Relaxed surfaces of TlInTa2Ba4O12 (R-3)

Miller indices refer to the conventional cell with roughly a = 5.9 Å, c = 29.0 Å. A slab's termination, or an adsorbate's site, needn't be the most stable one. Unless it was free, the lattice is the bulk crystal's, which may come from another functional.

A (0001) slab (8 Ba, 2 In, 24 O, 4 Ta and 2 Tl atoms), relaxed in r2SCAN with the first 20 atoms held:
40
Lattice="5.9159 0 0 -2.958 5.1233 0 0 0 33.9112" pbc="T T F"
In 2.958 1.708 12.73
Ba 0 3.416 13.94
O 1.46 0.741 13.966
O 4.544 0.894 13.966
O 2.87 3.489 13.966
Ta 0 0 15.098
O 0.114 1.606 16.257
O -1.624 4.222 16.257
O 1.51 4.419 16.257
Ba 2.958 1.708 16.352
Tl 0 3.416 17.559
Ba 0 0 18.766
O 2.844 0.102 18.861
O 4.406 2.413 18.861
O 1.624 2.609 18.861
Ta 2.958 1.708 20.02
O 4.33 0.814 21.152
O 1.498 0.967 21.152
O 3.046 3.342 21.152
Ba 0 3.416 21.178
Tl 0 0 7.727
O -0.206 1.77 9.244
O 1.528 4.06 9.244
O -1.322 4.417 9.244
Ba 2.958 1.708 9.313
Ta 0 3.416 10.267
Ba 0 0 11.494
O 1.368 2.498 11.475
O -1.479 2.69 11.475
O 0.111 5.059 11.475
In 0 0 22.387
O -0.132 1.775 23.594
O 1.487 4.121 23.594
O -1.355 4.351 23.594
Ba 2.958 1.708 23.758
Ta 0 3.416 24.877
O 1.243 2.341 25.827
O -1.552 2.876 25.827
O 0.309 5.029 25.827
Ba 0 0 26.017

A (10-11) slab (12 Ba, 3 In, 36 O, 6 Ta and 3 Tl atoms), relaxed in r2SCAN with the first 26 atoms held:
60
Lattice="5.9159 0 0 -2.958 9.8089 0 0 0 30.8044" pbc="T T F"
Tl 0 0 12.184
O -0.088 6.258 12.738
O 1.624 1.422 12.752
Ba 2.958 6.245 12.814
O 4.406 1.457 12.945
Ta 2.958 2.72 13.437
O 1.498 3.965 13.97
O 4.33 3.991 14.12
Ba 0 8.918 14.076
O 3.071 8.842 14.193
In 0 5.35 14.707
O 2.844 1.859 15.221
Ba 0 1.783 15.337
O 1.586 6.71 15.293
O -1.498 6.736 15.443
Ta 2.958 7.98 15.976
O 1.51 9.244 16.468
Ba 2.958 4.456 16.599
O 0.088 4.443 16.676
O -1.624 9.278 16.662
Tl 2.958 0.892 17.229
O 4.582 2.314 17.797
O 2.87 7.15 17.783
Ba 0 7.137 17.859
O 1.448 2.349 17.99
Ta 0 3.612 18.482
O 0.077 0.759 7.368
Ta -0.052 2.069 8.591
O 4.291 3.075 8.73
O 1.483 3.052 9.016
Ba 2.889 8.163 9.007
O 0.179 8.134 9.181
In 2.97 4.436 9.72
O -0.188 0.966 10.096
O -1.449 5.879 10.155
O 1.491 5.859 10.294
Ba 2.936 0.814 10.416
Ta -0.002 7.115 10.759
O -1.471 8.413 11.295
O 3.068 3.523 11.59
O 1.348 8.399 11.561
Ba 0 3.712 11.738
O -1.428 4.918 18.889
O 1.392 4.867 19.139
Ba -0.009 0.033 19.179
O 3.167 0.062 19.274
In 3.001 6.233 19.742
O -0.208 2.784 20.245
O -1.321 7.723 20.187
O 1.528 7.696 20.403
Ba 2.835 2.754 20.547
Ta 0.008 8.867 21.072
O 1.559 0.32 21.537
Ba 0.061 5.333 21.615
O 3.203 5.459 21.664
O 4.496 0.275 21.834
Tl -0.063 1.714 22.36
O -0.102 7.808 22.646
Ba 3.045 7.808 22.668
O 1.083 3.234 22.86

A (10-14) slab (12 Ba, 3 In, 36 O, 6 Ta and 3 Tl atoms), relaxed in r2SCAN with the first 20 atoms held:
60
Lattice="5.9159 0 0 0 11.8306 0 0 0 26.4883" pbc="T T F"
O 1.624 1.529 12.083
Ta 2.958 2.995 12.15
O 1.498 4.348 12.101
O 1.586 7.395 12.127
O 1.51 10.188 12.109
Tl 0 0 12.176
O 4.406 1.642 12.243
O 4.33 4.436 12.226
In 0 5.915 12.176
Ta 2.958 8.835 12.203
O 4.418 7.483 12.252
O 4.292 10.302 12.27
O 2.844 2.977 14.13
O 2.87 8.855 14.191
Ba 2.958 0.001 14.268
Ba 0 2.958 14.268
O 0.088 5.934 14.344
Ba 2.958 5.913 14.27
Ba 0 8.876 14.266
O 0.114 11.812 14.405
Tl 2.962 8.868 7.907
O 4.533 10.471 7.935
O 1.393 1.426 8.045
O 4.501 1.427 7.958
In 2.962 2.961 8.03
O 4.532 4.488 8.005
O 4.555 7.261 7.978
O 1.375 10.484 8.034
Ta 5.891 0.052 8.097
O 1.415 4.497 8.059
O 1.388 7.27 8.051
Ta 5.908 5.864 8.154
O 5.823 0.024 9.95
Ba 0.004 2.95 10.027
Ba 2.953 5.944 10.006
O 5.868 5.895 10.02
Ba 0.003 8.875 9.968
Ba 2.939 11.793 9.988
O 3.038 2.978 10.16
O 3.054 8.856 10.202
O 4.386 1.231 16.292
O 4.678 4.422 16.289
O 4.394 7.242 16.265
O 4.606 10.291 16.303
Tl 2.946 2.976 16.429
Ta 0.002 5.967 16.364
O 1.295 7.476 16.404
In 2.948 8.889 16.387
Ta 5.91 11.802 16.409
O 1.23 1.512 16.473
O 1.528 4.707 16.459
O 1.526 10.525 16.451
Ba 2.991 0.033 18.308
Ba 5.826 3.003 18.3
O 5.786 5.984 18.33
Ba 2.987 6.063 18.3
Ba 5.831 8.885 18.309
O 5.786 11.776 18.365
O 3.111 8.783 18.505
O 3.152 2.863 18.597

A (01-18) slab (16 Ba, 4 In, 48 O, 8 Ta and 4 Tl atoms), relaxed in r2SCAN:
80
Lattice="5.9159 0 0 0 16.7319 0 0 0 27.7302" pbc="T T F"
O 4.191 0.001 8.218
O 4.176 8.345 8.313
O 1.629 12.524 8.419
O 1.706 4.204 8.487
Ba 3.011 10.353 9.249
Ba 3.105 2.093 9.345
Ba 3.075 6.327 9.331
Ba 3.056 14.667 9.29
Tl 5.87 0.009 9.367
O 5.822 2.354 9.485
O 0.014 6.168 9.528
In 5.779 8.351 9.535
O 0.045 10.52 9.55
O 5.857 14.411 9.546
Ta 0.234 12.487 9.626
Ta 0.285 4.236 9.671
O 4.204 12.464 10.346
O 4.311 4.249 10.64
O 1.696 0.056 10.68
O 1.696 8.315 10.747
O 4.494 0.048 11.218
O 1.237 4.187 11.26
O 4.53 8.317 11.275
O 1.113 12.521 11.253
Tl 3.076 12.534 12.305
O 2.911 14.781 12.303
Ta 2.938 0.036 12.36
O 2.927 2.021 12.38
Ba 5.911 2.056 12.414
In 3.048 4.188 12.401
O 2.926 6.34 12.427
Ta 2.9 8.323 12.368
O 2.926 10.308 12.376
Ba 0.011 14.71 12.399
Ba 5.896 6.3 12.483
Ba 5.91 10.38 12.471
O 1.338 0.012 13.585
O 1.334 8.346 13.588
O 4.775 12.568 13.73
O 4.722 4.166 13.794
O 4.152 0.009 13.937
O 4.099 8.338 14
O 1.62 4.162 14.145
O 1.624 12.56 14.142
Ba 2.978 14.606 15.247
Ba 2.962 2.119 15.316
O 0.03 2.153 15.35
Ba 2.947 6.196 15.331
Ba 2.964 10.526 15.259
O 0.032 14.566 15.304
In 5.826 16.718 15.329
Ta 0.019 4.138 15.37
O 0.047 6.125 15.428
Tl 5.798 8.372 15.425
O 0.032 10.598 15.354
Ta 0.058 12.583 15.362
O 4.38 4.126 16.512
O 1.845 8.386 16.477
O 4.344 12.59 16.455
O 1.721 16.719 16.47
O 1.262 12.591 16.983
O 1.262 4.119 17.051
O 4.563 16.658 17.09
O 4.67 8.442 17.384
Ta 2.724 8.419 18.104
Ta 2.673 16.67 18.059
O 3.052 1.82 18.245
O 3.017 6.495 18.185
O 2.913 10.386 18.18
In 3.095 12.555 18.195
O 2.944 14.738 18.202
Ba 5.769 2.081 18.385
Tl 3.003 4.165 18.363
Ba 5.818 6.239 18.44
Ba 5.799 14.579 18.4
Ba 5.863 10.553 18.481
O 1.252 16.702 19.243
O 1.328 8.382 19.311
O 4.698 12.561 19.417
O 4.683 4.173 19.512

A (11-20) slab (16 Ba, 4 In, 48 O, 8 Ta and 4 Tl atoms), relaxed in r2SCAN:
80
Lattice="10.2452 0 0 -3.4161 9.6605 0 0 0 27.6943" pbc="T T F"
O 0.975 1.396 8.205
O 4.439 6.27 8.29
O 5.812 1.059 8.423
O -0.918 5.848 8.46
Ba 3.304 1.124 9.323
Ba -0.043 3.494 9.319
Ba 6.741 6.003 9.25
Ba 3.404 8.349 9.272
Tl 0.016 0.032 9.369
O 8.357 1.375 9.498
O 5.174 3.547 9.51
In 3.503 4.946 9.49
O 1.645 6.103 9.513
O -1.462 8.372 9.471
Ta 6.616 2.213 9.621
Ta -0.093 7.018 9.632
O 7.719 3.797 10.423
O 1.007 8.57 10.549
O 2.459 3.456 10.718
O 5.837 8.272 10.676
O 0.835 1.156 11.22
O 6.112 1.44 11.23
O 4.211 5.97 11.234
O -0.647 6.306 11.244
Ta 1.761 2.452 12.328
O 0.129 3.585 12.34
Tl 8.461 4.735 12.327
In 1.664 9.588 12.35
Ba 8.581 1.183 12.409
O 3.368 1.271 12.355
Ba 5.084 3.654 12.438
Ba 1.754 6.008 12.43
O 6.746 6.16 12.364
Ta 5.114 7.272 12.371
O 3.502 8.431 12.363
Ba -1.751 8.493 12.401
O 6.037 8.577 13.542
O 2.666 3.744 13.593
O 7.482 3.343 13.746
O 0.694 8.212 13.74
O 1.055 1.488 13.948
O 4.427 6.279 13.955
O 5.871 1.086 14.101
O -0.916 5.913 14.153
Ba 3.453 1.177 15.257
Ba -0.044 3.647 15.286
O 5.169 3.559 15.34
In 3.457 4.903 15.345
Ba 6.872 5.998 15.294
O 1.619 6.06 15.331
Ta 0.007 7.219 15.323
O -1.625 8.331 15.33
Ba 3.367 8.483 15.265
Tl 0.076 0.095 15.368
O 8.408 1.246 15.354
Ta 6.776 2.378 15.366
O 5.768 8.185 16.45
O 2.425 3.39 16.465
O 7.702 3.674 16.475
O 0.91 8.521 16.461
O 6.078 1.375 16.976
O -0.716 6.218 17.019
O 4.114 5.921 17.145
O 0.818 1.033 17.271
Ta 1.921 2.617 18.073
Ta 5.214 7.473 18.062
O 3.363 1.283 18.185
O 0.18 3.456 18.196
O 6.583 6.119 18.223
O 3.476 8.388 18.182
In 1.618 9.545 18.205
Tl 8.521 4.798 18.325
Ba 8.58 1.337 18.375
Ba 5.233 3.707 18.371
Ba 1.718 6.141 18.422
Ba -1.62 8.488 18.444
O 6.039 8.643 19.234
O 2.725 3.771 19.272
O 0.682 8.221 19.405
O 7.562 3.435 19.489

A (10-17) slab (16 Ba, 4 In, 48 O, 8 Ta and 4 Tl atoms), relaxed in r2SCAN with the first 30 atoms held:
80
Lattice="5.9159 0 0 -2.958 15.369 0 0 0 28.2973" pbc="T T F"
O 2.844 10.224 11.808
O 1.586 2.546 11.897
Ba 0 10.243 11.945
O 4.418 2.665 11.993
In 0 1.136 12.348
Ba 2.958 7.397 12.75
O -1.46 14.976 12.702
O 1.372 15.094 12.798
O 0.114 7.417 12.887
Ta 0 13.688 13.117
O 2.87 4.513 13.486
O -1.334 12.258 13.452
Ba 0 4.553 13.553
O 1.448 12.411 13.575
Tl 2.958 10.813 13.957
O -1.448 9.214 14.34
O 0.088 1.744 14.429
Ba 2.958 1.703 14.362
O 1.334 9.367 14.463
Ta 0 7.938 14.798
O -0.114 14.209 15.028
O 4.544 6.531 15.117
O 1.46 6.65 15.213
Ba 2.958 14.228 15.165
In 2.958 5.121 15.567
O 4.456 3.592 15.922
O 1.372 3.71 16.018
Ba 0 11.382 15.97
O 3.071 11.402 16.107
Ta 0 2.304 16.337
O 5.208 1.354 7.527
O 0.799 1.402 7.644
Ba -0.048 8.92 8.131
O 3.105 8.935 8.066
Ta 2.954 15.155 8.535
O -0.131 6.278 8.632
O 1.483 14.006 8.563
O -1.437 14.082 8.677
Ba 2.978 6.31 8.93
In 0.01 12.558 9.191
Ba -0.06 3.544 9.443
O 1.428 10.994 9.387
O -1.528 11.131 9.507
O 3.102 3.405 9.679
Ta 2.958 9.737 9.785
O -0.092 0.493 10.237
O 1.611 8.336 10.236
Ba 2.952 0.702 10.425
O -1.507 8.492 10.38
Tl -0.002 6.829 10.759
O 1.51 5.215 11.075
O 4.258 5.401 11.22
O 0.105 13.184 11.173
Ba 2.964 12.942 11.291
Ta 2.954 3.957 11.551
O 4.603 0.843 16.576
O 1.456 1.022 16.719
O -0.087 8.525 16.674
Ba 2.951 8.62 16.813
Tl 0.006 14.835 17.213
O 1.522 13.193 17.481
O 3.053 5.77 17.571
O -1.621 13.336 17.626
Ba 0.007 5.64 17.709
Ta 2.959 11.903 18.126
O -0.124 2.708 18.259
Ba 2.97 2.825 18.434
O 1.485 10.588 18.396
O -1.421 10.691 18.496
In -0.008 9.033 18.737
Ba 2.927 15.331 18.994
O 1.532 7.628 19.103
O 4.324 7.708 19.154
O 3.087 0.017 19.314
Ta 2.973 6.274 19.364
O 1.636 4.952 19.791
Ba 0.046 12.685 19.764
O 2.821 12.727 19.828
O 4.328 5.056 19.928
Tl 0.01 3.636 20.843
